Relaxed structures from a DFT study of the reaction O-H* + HfCl4 → O-HfCl3* + HCl (first ligand exchange) on AlN(10-10), with one OH on each top Al and one H on each top N

They can include metastable forms and reference structures, such as a clean host or a free molecule. Learned potentials proposed many of the starting structures, and made any amorphous part.

A slab (Al48H24N48O12), relaxed in r2SCAN+rVV10 with the first 66 atoms held:
132
Lattice="10.556 0 0 -4.6852 8.7729 0 0 0 30" pbc="T T F"
H 3.759 1.331 6
H 6.495 2.793 6.001
H -1.322 4.256 6
H 1.415 5.717 6.001
H 4.154 7.18 6
H -3.665 8.642 6.001
O 1.744 0.235 6.521
O 4.482 1.697 6.521
O 7.219 3.159 6.521
O -0.599 4.622 6.521
O 2.139 6.083 6.521
O 4.877 7.546 6.521
H 8.129 1.276 7.295
H 0.311 2.738 7.295
H 3.049 4.2 7.295
H 5.787 5.662 7.295
H -2.032 7.125 7.295
H 0.706 8.587 7.295
Al 1.382 0.71 8.15
N 8.305 0.917 8.241
Al 4.12 2.172 8.15
N 0.487 2.38 8.241
Al 6.857 3.634 8.15
N 3.225 3.842 8.241
Al -0.961 5.096 8.15
N 5.963 5.304 8.241
Al 1.777 6.558 8.15
N -1.856 6.766 8.241
Al 4.515 8.021 8.15
N 0.882 8.228 8.241
Al 6.636 0.75 9.088
N 3.014 0.944 9.072
Al -1.182 2.212 9.088
N 5.751 2.406 9.072
Al 1.556 3.675 9.088
N 8.489 3.868 9.072
Al 4.293 5.137 9.088
N 0.671 5.33 9.072
Al -3.525 6.599 9.088
N 3.409 6.792 9.072
Al -0.787 8.061 9.088
N -4.409 8.254 9.072
Al 0 -0.001 10.861
N 6.924 0.212 10.868
Al 2.738 1.462 10.861
N -0.894 1.675 10.868
Al 5.475 2.924 10.861
N 1.844 3.137 10.868
Al -2.343 4.386 10.861
N 4.582 4.599 10.868
Al 0.395 5.848 10.861
N -3.237 6.061 10.868
Al 3.133 7.31 10.861
N -0.499 7.523 10.868
Al 5.278 0.001 11.768
N 1.645 0.212 11.762
Al 8.015 1.463 11.768
N 4.383 1.675 11.762
Al 0.197 2.925 11.768
N 7.121 3.137 11.762
Al 2.935 4.387 11.768
N -0.697 4.599 11.762
Al 5.673 5.849 11.768
N 2.041 6.061 11.762
Al -2.145 7.311 11.768
N 4.778 7.523 11.762
Al 1.368 0.731 13.552
N 8.293 0.944 13.558
Al 4.106 2.194 13.552
N 0.475 2.406 13.557
Al 6.844 3.656 13.552
N 3.213 3.868 13.557
Al -0.974 5.118 13.552
N 5.95 5.33 13.558
Al 1.763 6.58 13.552
N -1.868 6.792 13.557
Al 4.501 8.042 13.552
N 0.87 8.254 13.558
Al 6.647 0.731 14.458
N 3.014 0.943 14.452
Al -1.171 2.193 14.458
N 5.752 2.405 14.452
Al 1.567 3.655 14.458
N -2.066 3.867 14.452
Al 4.304 5.118 14.458
N 0.672 5.33 14.452
Al -3.514 6.58 14.458
N 3.409 6.792 14.452
Al -0.776 8.042 14.458
N -4.409 8.254 14.452
Al -0.011 0.02 16.231
N 6.924 0.213 16.246
Al 2.727 1.482 16.231
N -0.894 1.675 16.246
Al 5.465 2.945 16.231
N 1.843 3.138 16.246
Al -2.354 4.407 16.231
N 4.581 4.6 16.246
Al 0.384 5.869 16.231
N -3.237 6.062 16.246
Al 3.122 7.331 16.231
N -0.499 7.524 16.245
N 1.66 0.188 17.078
N 4.398 1.65 17.078
N 7.135 3.112 17.078
N -0.683 4.574 17.078
N 2.055 6.036 17.078
N 4.793 7.498 17.078
Al 8.025 1.44 17.168
Al 0.207 2.902 17.167
Al 2.945 4.364 17.167
Al 5.683 5.827 17.167
Al -2.136 7.289 17.167
Al 0.602 8.75 17.168
H 1.46 0.534 18.024
H 4.198 1.996 18.024
H 6.935 3.457 18.024
H -0.883 4.92 18.024
H 1.855 6.381 18.024
H 4.593 7.844 18.024
O 8.219 0.877 18.797
O 0.401 2.339 18.797
O 3.138 3.8 18.796
O 5.875 5.262 18.797
O -1.941 6.725 18.797
O 0.793 8.185 18.797
H 8.925 1.275 19.317
H 1.109 2.737 19.316
H 3.845 4.198 19.316
H 6.581 5.66 19.318
H -1.232 7.123 19.314
H 1.496 8.584 19.32

A slab (Al48Cl4H24HfN48O12), relaxed in r2SCAN+rVV10 with the first 66 atoms held:
137
Lattice="10.556 0 0 -4.6852 8.7729 0 0 0 30" pbc="T T F"
H 3.759 1.331 6
H 6.495 2.793 6.001
H -1.322 4.256 6
H 1.415 5.717 6.001
H 4.154 7.18 6
H -3.665 8.642 6.001
O 1.744 0.235 6.521
O 4.482 1.697 6.521
O 7.219 3.159 6.521
O -0.599 4.622 6.521
O 2.139 6.083 6.521
O 4.877 7.546 6.521
H 8.129 1.276 7.295
H 0.311 2.738 7.295
H 3.049 4.2 7.295
H 5.787 5.662 7.295
H -2.032 7.125 7.295
H 0.706 8.587 7.295
Al 1.382 0.71 8.15
N 8.305 0.917 8.241
Al 4.12 2.172 8.15
N 0.487 2.38 8.241
Al 6.857 3.634 8.15
N 3.225 3.842 8.241
Al -0.961 5.096 8.15
N 5.963 5.304 8.241
Al 1.777 6.558 8.15
N -1.856 6.766 8.241
Al 4.515 8.021 8.15
N 0.882 8.228 8.241
Al 6.636 0.75 9.088
N 3.014 0.944 9.072
Al -1.182 2.212 9.088
N 5.751 2.406 9.072
Al 1.556 3.675 9.088
N 8.489 3.868 9.072
Al 4.293 5.137 9.088
N 0.671 5.33 9.072
Al -3.525 6.599 9.088
N 3.409 6.792 9.072
Al -0.787 8.061 9.088
N -4.409 8.254 9.072
Al 0 -0.001 10.861
N 6.924 0.212 10.868
Al 2.738 1.462 10.861
N -0.894 1.675 10.868
Al 5.475 2.924 10.861
N 1.844 3.137 10.868
Al -2.343 4.386 10.861
N 4.582 4.599 10.868
Al 0.395 5.848 10.861
N -3.237 6.061 10.868
Al 3.133 7.31 10.861
N -0.499 7.523 10.868
Al 5.278 0.001 11.768
N 1.645 0.212 11.762
Al 8.015 1.463 11.768
N 4.383 1.675 11.762
Al 0.197 2.925 11.768
N 7.121 3.137 11.762
Al 2.935 4.387 11.768
N -0.697 4.599 11.762
Al 5.673 5.849 11.768
N 2.041 6.061 11.762
Al -2.145 7.311 11.768
N 4.778 7.523 11.762
Al 1.368 0.733 13.555
N 8.293 0.945 13.563
Al 4.106 2.194 13.551
N 0.473 2.406 13.563
Al 6.845 3.654 13.552
N 3.214 3.868 13.553
Al -0.973 5.116 13.552
N 5.952 5.33 13.556
Al 1.763 6.58 13.552
N -1.87 6.791 13.556
Al 4.5 8.043 13.555
N 0.869 8.253 13.553
Al 4.303 5.119 14.449
Al -0.776 8.043 14.449
Al 6.642 0.728 14.457
N 3.016 0.944 14.453
Al -1.171 2.192 14.473
N 5.752 2.405 14.451
Al 1.571 3.658 14.458
N -2.065 3.867 14.451
N 0.673 5.33 14.451
Al -3.515 6.582 14.451
N 3.408 6.792 14.453
N -4.41 8.256 14.46
Al -0.014 0.026 16.246
N 6.906 0.202 16.24
Al 2.731 1.487 16.237
Al 5.465 2.943 16.231
N 1.862 3.146 16.24
Al -2.348 4.396 16.232
N 4.589 4.604 16.231
Al 0.385 5.867 16.232
N -3.235 6.058 16.245
Al 3.116 7.331 16.237
N -0.507 7.519 16.231
N -0.896 1.678 16.277
N 1.663 0.193 17.076
N 4.402 1.65 17.085
N 7.131 3.113 17.066
N -0.682 4.578 17.066
Al 5.677 5.843 17.12
N 2.051 6.031 17.085
Al -2.143 7.304 17.12
N 4.786 7.498 17.075
Al 8.001 1.432 17.176
Al 0.23 2.92 17.176
Al 2.96 4.372 17.172
Al 0.591 8.743 17.172
H 1.478 0.491 18.044
H 4.228 2 18.034
H 7.02 3.41 18.043
H -0.868 4.836 18.042
H 1.857 6.371 18.034
H 4.639 7.818 18.043
O 8.001 0.778 18.767
O 0.773 2.557 18.767
O 3.538 4.01 18.773
O 5.987 5.371 18.801
O -1.924 6.783 18.801
O 0.574 8.062 18.773
H 5.212 4.892 19.169
H -1.094 7.161 19.17
H 2.922 3.733 19.458
H 1.149 8.422 19.455
H 8.324 1.224 19.552
H 0.222 2.545 19.552
Cl 8.468 3.904 20.061
Cl -4.378 8.2 20.141
Hf 7.311 6.073 20.455
Cl 5.727 5.147 21.918
Cl -1.592 6.873 21.917

A slab (Al48Cl4H24HfN48O12), relaxed in r2SCAN+rVV10 with the first 66 atoms held:
137
Lattice="10.556 0 0 -4.6852 8.7729 0 0 0 30" pbc="T T F"
H 3.759 1.331 6
H 6.495 2.793 6.001
H -1.322 4.256 6
H 1.415 5.717 6.001
H 4.154 7.18 6
H -3.665 8.642 6.001
O 1.744 0.235 6.521
O 4.482 1.697 6.521
O 7.219 3.159 6.521
O -0.599 4.622 6.521
O 2.139 6.083 6.521
O 4.877 7.546 6.521
H 8.129 1.276 7.295
H 0.311 2.738 7.295
H 3.048 4.2 7.295
H 5.787 5.662 7.295
H -2.032 7.125 7.295
H 0.706 8.587 7.295
Al 1.382 0.71 8.15
N 8.305 0.917 8.241
Al 4.12 2.172 8.15
N 0.487 2.38 8.241
Al 6.857 3.634 8.15
N 3.225 3.842 8.241
Al -0.961 5.096 8.15
N 5.963 5.304 8.241
Al 1.777 6.558 8.15
N -1.856 6.766 8.241
Al 4.515 8.02 8.15
N 0.882 8.228 8.241
Al 6.636 0.75 9.088
N 3.014 0.944 9.072
Al -1.182 2.212 9.088
N 5.751 2.406 9.072
Al 1.556 3.675 9.088
N 8.489 3.868 9.072
Al 4.293 5.137 9.088
N 0.671 5.33 9.072
Al -3.525 6.599 9.088
N 3.409 6.792 9.072
Al -0.787 8.061 9.088
N -4.409 8.254 9.072
N 6.924 0.212 10.868
Al 2.738 1.462 10.861
N -0.894 1.675 10.868
Al 5.475 2.924 10.861
N 1.844 3.137 10.868
Al -2.343 4.386 10.861
N 4.582 4.599 10.868
Al 0.395 5.848 10.861
N -3.237 6.061 10.868
Al 3.133 7.31 10.861
N -0.499 7.523 10.868
Al -4.685 8.772 10.861
Al 5.278 0 11.768
N 1.645 0.212 11.762
Al 8.015 1.463 11.768
N 4.383 1.674 11.762
Al 0.197 2.925 11.768
N 7.121 3.137 11.762
Al 2.935 4.387 11.768
N -0.697 4.599 11.762
Al 5.673 5.849 11.768
N 2.041 6.061 11.762
Al -2.145 7.311 11.768
N 4.778 7.523 11.762
Al 1.368 0.733 13.555
N 8.293 0.945 13.563
Al 4.106 2.193 13.551
N 0.473 2.406 13.563
Al 6.845 3.653 13.552
N 3.214 3.868 13.553
Al -0.973 5.116 13.552
N 5.952 5.33 13.555
Al 1.764 6.58 13.551
N -1.87 6.79 13.556
Al 4.5 8.043 13.555
N 0.869 8.252 13.553
Al 4.303 5.118 14.449
Al -0.776 8.043 14.449
Al 6.643 0.727 14.457
N 3.016 0.944 14.453
Al -1.17 2.191 14.472
N 5.752 2.404 14.45
Al 1.572 3.657 14.457
N -2.065 3.866 14.451
N 0.674 5.329 14.451
Al -3.515 6.581 14.451
N 3.409 6.791 14.453
N -4.41 8.256 14.459
Al -0.014 0.025 16.246
N 6.906 0.2 16.24
Al 2.731 1.486 16.237
Al 5.466 2.942 16.231
N 1.863 3.145 16.24
Al -2.348 4.396 16.231
N 4.589 4.603 16.231
Al 0.385 5.866 16.231
N -3.235 6.057 16.245
Al 3.116 7.329 16.237
N -0.507 7.518 16.231
N -0.896 1.678 16.276
N 1.663 0.192 17.076
N 4.403 1.649 17.085
N 7.131 3.112 17.066
N -0.682 4.576 17.066
Al 5.678 5.842 17.121
N 2.051 6.03 17.085
Al -2.143 7.303 17.121
N 4.786 7.497 17.076
Al 8.001 1.431 17.176
Al 0.231 2.919 17.176
Al 2.961 4.371 17.172
Al 0.591 8.742 17.172
H 1.478 0.492 18.043
H 4.229 1.998 18.034
H 7.021 3.41 18.042
H -0.868 4.834 18.042
H 1.858 6.37 18.034
H 4.639 7.818 18.044
O 8.003 0.778 18.767
O 0.775 2.554 18.767
O 3.539 4.008 18.773
O 5.989 5.37 18.801
O -1.923 6.782 18.801
O 0.571 8.06 18.773
H 5.212 4.891 19.169
H -1.093 7.16 19.169
H 2.924 3.732 19.458
H 1.143 8.419 19.458
H 8.317 1.232 19.551
H 0.223 2.541 19.551
Cl -2.083 3.901 20.059
Cl -4.377 8.196 20.145
Hf -3.242 6.07 20.455
Cl 5.73 5.14 21.917
Cl -1.586 6.867 21.916

A slab (Al48Cl3H23HfN48O12), relaxed in r2SCAN+rVV10 with the first 66 atoms held:
135
Lattice="10.556 0 0 -4.6852 8.7729 0 0 0 30" pbc="T T F"
H 3.759 1.331 6
H 6.495 2.793 6.001
H -1.322 4.256 6
H 1.415 5.717 6.001
H 4.154 7.18 6
H -3.665 8.642 6.001
O 1.744 0.235 6.521
O 4.482 1.697 6.521
O 7.219 3.159 6.521
O -0.599 4.622 6.521
O 2.139 6.083 6.521
O 4.877 7.546 6.521
H 8.129 1.276 7.295
H 0.311 2.738 7.295
H 3.049 4.2 7.295
H 5.787 5.662 7.295
H -2.032 7.125 7.295
H 0.706 8.587 7.295
Al 1.382 0.71 8.15
N 8.305 0.917 8.241
Al 4.12 2.172 8.15
N 0.487 2.38 8.241
Al 6.857 3.634 8.15
N 3.225 3.842 8.241
Al -0.961 5.096 8.15
N 5.963 5.304 8.241
Al 1.777 6.558 8.15
N -1.856 6.766 8.241
Al 4.515 8.021 8.15
N 0.882 8.228 8.241
Al 6.636 0.75 9.088
N 3.014 0.944 9.072
Al -1.182 2.212 9.088
N 5.751 2.406 9.072
Al 1.556 3.675 9.088
N 8.489 3.868 9.072
Al 4.293 5.137 9.088
N 0.671 5.33 9.072
Al -3.525 6.599 9.088
N 3.409 6.792 9.072
Al -0.787 8.061 9.088
N -4.409 8.254 9.072
Al 0 -0.001 10.861
N 6.924 0.212 10.868
Al 2.738 1.462 10.861
N -0.894 1.675 10.868
Al 5.475 2.924 10.861
N 1.844 3.137 10.868
Al -2.343 4.386 10.861
N 4.582 4.599 10.868
Al 0.395 5.848 10.861
N -3.237 6.061 10.868
Al 3.133 7.31 10.861
N -0.499 7.523 10.868
Al 5.278 0.001 11.768
N 1.645 0.212 11.762
Al 8.015 1.463 11.768
N 4.383 1.675 11.762
Al 0.197 2.925 11.768
N 7.121 3.137 11.762
Al 2.935 4.387 11.768
N -0.697 4.599 11.762
Al 5.673 5.849 11.768
N 2.041 6.061 11.762
Al -2.145 7.311 11.768
N 4.778 7.523 11.762
Al 1.366 0.731 13.552
N 8.294 0.943 13.557
Al 4.107 2.195 13.552
N 0.471 2.404 13.558
Al 6.845 3.656 13.555
N 3.213 3.869 13.558
Al -0.974 5.117 13.553
N 5.951 5.331 13.559
Al 1.765 6.579 13.552
N -1.87 6.79 13.556
Al 4.501 8.041 13.554
N 0.874 8.254 13.551
N 3.015 0.942 14.447
Al -0.774 8.043 14.441
Al 6.648 0.731 14.452
Al 9.382 2.192 14.463
N 5.753 2.405 14.455
Al 1.564 3.654 14.456
N -2.066 3.869 14.459
Al 4.306 5.117 14.462
N 0.673 5.329 14.451
Al -3.514 6.579 14.461
N 3.41 6.791 14.456
N 6.146 8.253 14.456
Al 10.541 0.023 16.237
N 6.922 0.207 16.239
Al 2.722 1.489 16.227
Al 5.464 2.948 16.238
N 1.835 3.136 16.237
Al -2.351 4.405 16.243
N 4.587 4.603 16.249
Al 0.394 5.861 16.233
Al 3.126 7.325 16.239
N -0.486 7.522 16.221
N 9.648 1.672 16.253
N -3.229 6.064 16.255
N 1.658 0.191 17.07
N 4.393 1.648 17.071
N 7.135 3.113 17.089
N -0.679 4.575 17.086
N 2.06 6.032 17.087
Al -2.124 7.309 17.133
N 4.796 7.499 17.088
Al 0.593 8.763 17.119
Al 8.013 1.438 17.171
Al 0.208 2.894 17.179
Al 2.946 4.353 17.169
Al 5.687 5.827 17.185
H 1.475 0.539 18.021
H 4.187 1.977 18.026
H 6.926 3.459 18.034
H 4.592 7.836 18.036
H -0.835 4.886 18.051
H 1.884 6.296 18.064
O 8.059 0.792 18.788
O 0.326 2.274 18.784
O 3.091 3.702 18.752
O 5.88 5.238 18.793
O -1.711 6.94 18.771
O 0.839 8.282 18.809
H 1.671 8.659 19.164
H 8.668 1.17 19.43
H 0.97 2.657 19.39
H 3.644 4.095 19.431
H 6.398 5.656 19.485
Hf -0.661 7.426 20.265
Cl 1.102 5.828 20.551
Cl 3.698 0.948 20.793
Cl -2.067 6.534 21.937

A slab (Al48Cl3H23HfN48O12), relaxed in r2SCAN+rVV10 with the first 66 atoms held:
135
Lattice="10.556 0 0 -4.6852 8.7729 0 0 0 30" pbc="T T F"
H 3.759 1.331 6
H 6.495 2.793 6.001
H -1.322 4.256 6
H 1.415 5.717 6.001
H 4.154 7.18 6
H -3.665 8.642 6.001
O 1.744 0.235 6.521
O 4.482 1.697 6.521
O 7.219 3.159 6.521
O -0.599 4.622 6.521
O 2.139 6.083 6.521
O 4.877 7.546 6.521
H 8.129 1.276 7.295
H 0.311 2.738 7.295
H 3.049 4.2 7.295
H 5.787 5.662 7.295
H -2.032 7.125 7.295
H 0.706 8.587 7.295
Al 1.382 0.71 8.15
N 8.305 0.917 8.241
Al 4.12 2.172 8.15
N 0.487 2.38 8.241
Al 6.857 3.634 8.15
N 3.225 3.842 8.241
Al -0.961 5.096 8.15
N 5.963 5.304 8.241
Al 1.777 6.558 8.15
N -1.856 6.766 8.241
Al 4.515 8.021 8.15
N 0.882 8.228 8.241
Al 6.636 0.75 9.088
N 3.014 0.944 9.072
Al -1.182 2.212 9.088
N 5.751 2.406 9.072
Al 1.556 3.675 9.088
N 8.489 3.868 9.072
Al 4.293 5.137 9.088
N 0.671 5.33 9.072
Al -3.525 6.599 9.088
N 3.409 6.792 9.072
Al -0.787 8.061 9.088
N -4.409 8.254 9.072
Al 0 -0.001 10.861
N 6.924 0.212 10.868
Al 2.738 1.462 10.861
N -0.894 1.675 10.868
Al 5.475 2.924 10.861
N 1.844 3.137 10.868
Al -2.343 4.386 10.861
N 4.582 4.599 10.868
Al 0.395 5.848 10.861
N -3.237 6.061 10.868
Al 3.133 7.31 10.861
N -0.499 7.523 10.868
Al 5.278 0.001 11.768
N 1.645 0.212 11.762
Al 8.015 1.463 11.768
N 4.383 1.675 11.762
Al 0.197 2.925 11.768
N 7.121 3.137 11.762
Al 2.935 4.387 11.768
N -0.697 4.599 11.762
Al 5.673 5.849 11.768
N 2.041 6.061 11.762
Al -2.145 7.311 11.768
N 4.778 7.523 11.762
Al 1.367 0.731 13.555
N 8.295 0.943 13.556
Al 4.105 2.195 13.553
N 0.473 2.405 13.561
Al 6.845 3.655 13.554
N 3.209 3.867 13.557
Al -0.974 5.117 13.553
N 5.953 5.331 13.556
Al 1.764 6.579 13.551
N -1.868 6.792 13.557
Al 4.503 8.042 13.552
N 0.871 8.254 13.552
Al 6.648 0.731 14.448
N 3.41 6.792 14.449
Al -0.776 8.046 14.446
N 3.013 0.946 14.458
Al 9.383 2.191 14.462
N 5.753 2.403 14.452
Al 1.565 3.653 14.464
N -2.064 3.868 14.456
Al 4.305 5.117 14.45
N 0.672 5.328 14.453
Al -3.513 6.578 14.463
N -4.408 8.253 14.458
Al 10.542 0.016 16.241
N 6.922 0.209 16.233
Al 2.723 1.487 16.243
Al 5.467 2.949 16.234
Al -2.353 4.405 16.239
N 4.582 4.598 16.224
Al 0.387 5.867 16.231
Al 3.126 7.326 16.23
N -0.49 7.529 16.228
N 9.652 1.668 16.251
N 1.835 3.138 16.261
N -3.228 6.065 16.255
N 1.655 0.19 17.085
N 4.396 1.654 17.085
N 7.14 3.109 17.08
N -0.683 4.581 17.086
N 2.053 6.039 17.072
Al -2.129 7.304 17.147
N 4.792 7.489 17.084
Al 0.6 8.767 17.12
Al 8.015 1.439 17.167
Al 0.194 2.899 17.18
Al 2.958 4.374 17.161
Al 5.686 5.814 17.179
H 1.479 0.522 18.042
H 6.941 3.489 18.016
H -0.85 4.894 18.047
H 1.888 6.309 18.049
H 4.602 7.816 18.038
H 4.221 1.965 18.052
O 8.044 0.779 18.783
O 0.249 2.27 18.786
O 3.394 3.935 18.768
O 6.06 5.269 18.765
O -1.668 6.949 18.777
O 0.905 8.297 18.812
H 1.755 8.688 19.121
H 5.339 4.899 19.284
H 8.655 1.154 19.425
H 0.654 2.696 19.543
H 2.86 4.107 19.546
Hf -0.602 7.469 20.225
Cl 1.09 5.71 20.403
Cl 3.596 1.019 20.567
Cl -1.785 6.697 22.099

A slab (Al48Cl3H23HfN48O12), relaxed in r2SCAN+rVV10 with the first 66 atoms held:
135
Lattice="10.556 0 0 -4.6852 8.7729 0 0 0 30" pbc="T T F"
H 3.759 1.331 6
H 6.495 2.793 6.001
H -1.322 4.256 6
H 1.415 5.717 6.001
H 4.154 7.18 6
H -3.665 8.642 6.001
O 1.744 0.235 6.521
O 4.482 1.697 6.521
O 7.219 3.159 6.521
O -0.599 4.622 6.521
O 2.139 6.083 6.521
O 4.877 7.546 6.521
H 8.129 1.276 7.295
H 0.311 2.738 7.295
H 3.048 4.2 7.295
H 5.787 5.662 7.295
H -2.032 7.125 7.295
H 0.706 8.587 7.295
Al 1.382 0.71 8.15
N 8.305 0.917 8.241
Al 4.12 2.172 8.15
N 0.487 2.38 8.241
Al 6.857 3.634 8.15
N 3.225 3.842 8.241
Al -0.961 5.096 8.15
N 5.963 5.304 8.241
Al 1.777 6.558 8.15
N -1.856 6.766 8.241
Al 4.515 8.02 8.15
N 0.882 8.228 8.241
Al 6.636 0.75 9.088
N 3.014 0.944 9.072
Al -1.182 2.212 9.088
N 5.751 2.406 9.072
Al 1.556 3.675 9.088
N 8.489 3.868 9.072
Al 4.293 5.137 9.088
N 0.671 5.33 9.072
Al -3.525 6.599 9.088
N 3.409 6.792 9.072
Al -0.787 8.061 9.088
N -4.409 8.254 9.072
N 6.924 0.212 10.868
Al 2.738 1.462 10.861
N -0.894 1.675 10.868
Al 5.475 2.924 10.861
N 1.844 3.137 10.868
Al -2.343 4.386 10.861
N 4.582 4.599 10.868
Al 0.395 5.848 10.861
N -3.237 6.061 10.868
Al 3.133 7.31 10.861
N -0.499 7.523 10.868
Al -4.685 8.772 10.861
Al 5.278 0 11.768
N 1.645 0.212 11.762
Al 8.015 1.463 11.768
N 4.383 1.674 11.762
Al 0.197 2.925 11.768
N 7.121 3.137 11.762
Al 2.935 4.387 11.768
N -0.697 4.599 11.762
Al 5.673 5.849 11.768
N 2.041 6.061 11.762
Al -2.145 7.311 11.768
N 4.778 7.523 11.762
Al 1.366 0.731 13.552
N 8.293 0.943 13.556
Al 4.106 2.195 13.552
N 0.471 2.404 13.557
Al 6.845 3.656 13.554
N 3.213 3.869 13.558
Al -0.974 5.117 13.553
N 5.951 5.33 13.559
Al 1.766 6.578 13.552
N -1.869 6.79 13.556
Al 4.501 8.041 13.554
N 0.874 8.254 13.552
N 3.015 0.942 14.447
Al -0.774 8.043 14.441
Al 6.648 0.731 14.452
Al 9.382 2.192 14.462
N 5.753 2.405 14.455
Al 1.564 3.654 14.456
N -2.066 3.869 14.459
Al 4.306 5.117 14.462
N 0.673 5.329 14.452
Al -3.514 6.579 14.461
N 3.409 6.791 14.457
N 6.146 8.253 14.456
Al 10.541 0.023 16.237
N 6.921 0.208 16.239
Al 2.722 1.489 16.227
Al 5.464 2.948 16.238
N 1.835 3.136 16.237
Al -2.351 4.404 16.243
N 4.587 4.604 16.249
Al 0.394 5.861 16.233
Al 3.126 7.325 16.24
N -0.486 7.522 16.222
N 9.648 1.671 16.251
N -3.23 6.064 16.254
N 1.658 0.191 17.071
N 4.393 1.649 17.071
N 7.135 3.112 17.089
N -0.679 4.575 17.086
N 2.06 6.033 17.088
Al -2.124 7.308 17.133
N 4.796 7.498 17.088
Al 0.593 8.765 17.12
Al 8.014 1.438 17.17
Al 0.208 2.893 17.178
Al 2.947 4.353 17.169
Al 5.687 5.827 17.184
H 1.476 0.538 18.022
H 4.186 1.978 18.026
H 6.926 3.459 18.034
H 4.592 7.836 18.036
H -0.836 4.885 18.05
H 1.884 6.295 18.065
O 8.068 0.791 18.786
O 0.324 2.273 18.783
O 3.09 3.703 18.752
O 5.88 5.237 18.793
O -1.713 6.933 18.769
O 0.834 8.29 18.812
H 1.669 8.658 19.168
H 8.682 1.169 19.424
H 0.968 2.654 19.39
H 3.641 4.097 19.432
H 6.399 5.654 19.484
Hf -0.668 7.426 20.264
Cl 1.111 5.843 20.555
Cl 3.65 0.944 20.78
Cl -2.064 6.522 21.936

A slab (Al48Cl3H23HfN48O12), relaxed in r2SCAN+rVV10 with the first 66 atoms held:
135
Lattice="10.556 0 0 -4.6852 8.7729 0 0 0 30" pbc="T T F"
H 3.759 1.331 6
H 6.495 2.793 6.001
H -1.322 4.256 6
H 1.415 5.717 6.001
H 4.154 7.18 6
H -3.665 8.642 6.001
O 1.744 0.235 6.521
O 4.482 1.697 6.521
O 7.219 3.159 6.521
O -0.599 4.622 6.521
O 2.139 6.083 6.521
O 4.877 7.546 6.521
H 8.129 1.276 7.295
H 0.311 2.738 7.295
H 3.049 4.2 7.295
H 5.787 5.662 7.295
H -2.032 7.125 7.295
H 0.706 8.587 7.295
Al 1.382 0.71 8.15
N 8.305 0.917 8.241
Al 4.12 2.172 8.15
N 0.487 2.38 8.241
Al 6.857 3.634 8.15
N 3.225 3.842 8.241
Al -0.961 5.096 8.15
N 5.963 5.304 8.241
Al 1.777 6.558 8.15
N -1.856 6.766 8.241
Al 4.515 8.021 8.15
N 0.882 8.228 8.241
Al 6.636 0.75 9.088
N 3.014 0.944 9.072
Al -1.182 2.212 9.088
N 5.751 2.406 9.072
Al 1.556 3.675 9.088
N 8.489 3.868 9.072
Al 4.293 5.137 9.088
N 0.671 5.33 9.072
Al -3.525 6.599 9.088
N 3.409 6.792 9.072
Al -0.787 8.061 9.088
N -4.409 8.254 9.072
Al 0 -0.001 10.861
N 6.924 0.212 10.868
Al 2.738 1.462 10.861
N -0.894 1.675 10.868
Al 5.475 2.924 10.861
N 1.844 3.137 10.868
Al -2.343 4.386 10.861
N 4.582 4.599 10.868
Al 0.395 5.848 10.861
N -3.237 6.061 10.868
Al 3.133 7.31 10.861
N -0.499 7.523 10.868
Al 5.278 0.001 11.768
N 1.645 0.212 11.762
Al 8.015 1.463 11.768
N 4.383 1.675 11.762
Al 0.197 2.925 11.768
N 7.121 3.137 11.762
Al 2.935 4.387 11.768
N -0.697 4.599 11.762
Al 5.673 5.849 11.768
N 2.041 6.061 11.762
Al -2.145 7.311 11.768
N 4.778 7.523 11.762
Al 1.366 0.731 13.552
N 8.293 0.943 13.557
Al 4.107 2.195 13.552
N 0.471 2.404 13.557
Al 6.845 3.656 13.554
N 3.213 3.869 13.558
Al -0.974 5.117 13.553
N 5.951 5.33 13.559
Al 1.765 6.579 13.552
N -1.869 6.79 13.556
Al 4.501 8.041 13.554
N 0.874 8.254 13.552
N 3.015 0.942 14.448
Al -0.773 8.043 14.441
Al 6.648 0.731 14.452
Al 9.382 2.192 14.462
N 5.753 2.405 14.455
Al 1.564 3.654 14.456
N -2.066 3.869 14.458
Al 4.306 5.117 14.462
N 0.673 5.329 14.452
Al -3.514 6.579 14.461
N 3.409 6.791 14.457
N 6.146 8.253 14.456
Al 10.541 0.023 16.237
N 6.921 0.208 16.24
Al 2.722 1.489 16.227
Al 5.464 2.948 16.237
N 1.835 3.136 16.237
Al -2.351 4.404 16.242
N 4.587 4.604 16.249
Al 0.394 5.862 16.234
Al 3.126 7.325 16.24
N -0.485 7.523 16.222
N 9.649 1.672 16.251
N -3.23 6.064 16.254
N 1.659 0.19 17.071
N 4.393 1.649 17.071
N 7.135 3.112 17.088
N -0.679 4.575 17.086
N 2.06 6.033 17.088
Al -2.124 7.307 17.132
N 4.796 7.499 17.088
Al 0.593 8.765 17.121
Al 8.015 1.438 17.17
Al 0.207 2.894 17.178
Al 2.946 4.353 17.169
Al 5.687 5.827 17.184
H 1.476 0.538 18.022
H 4.186 1.979 18.025
H 6.927 3.459 18.034
H -0.838 4.886 18.049
H 4.593 7.836 18.035
H 1.884 6.294 18.066
O 8.07 0.792 18.786
O 0.322 2.273 18.783
O 3.089 3.704 18.753
O 5.881 5.238 18.793
O -1.712 6.928 18.768
O 0.83 8.292 18.814
H 1.665 8.658 19.171
H 8.686 1.171 19.422
H 0.968 2.65 19.39
H 3.637 4.101 19.433
H 6.403 5.656 19.482
Hf -0.671 7.423 20.264
Cl 1.114 5.849 20.562
Cl 3.63 0.94 20.778
Cl -2.072 6.509 21.928
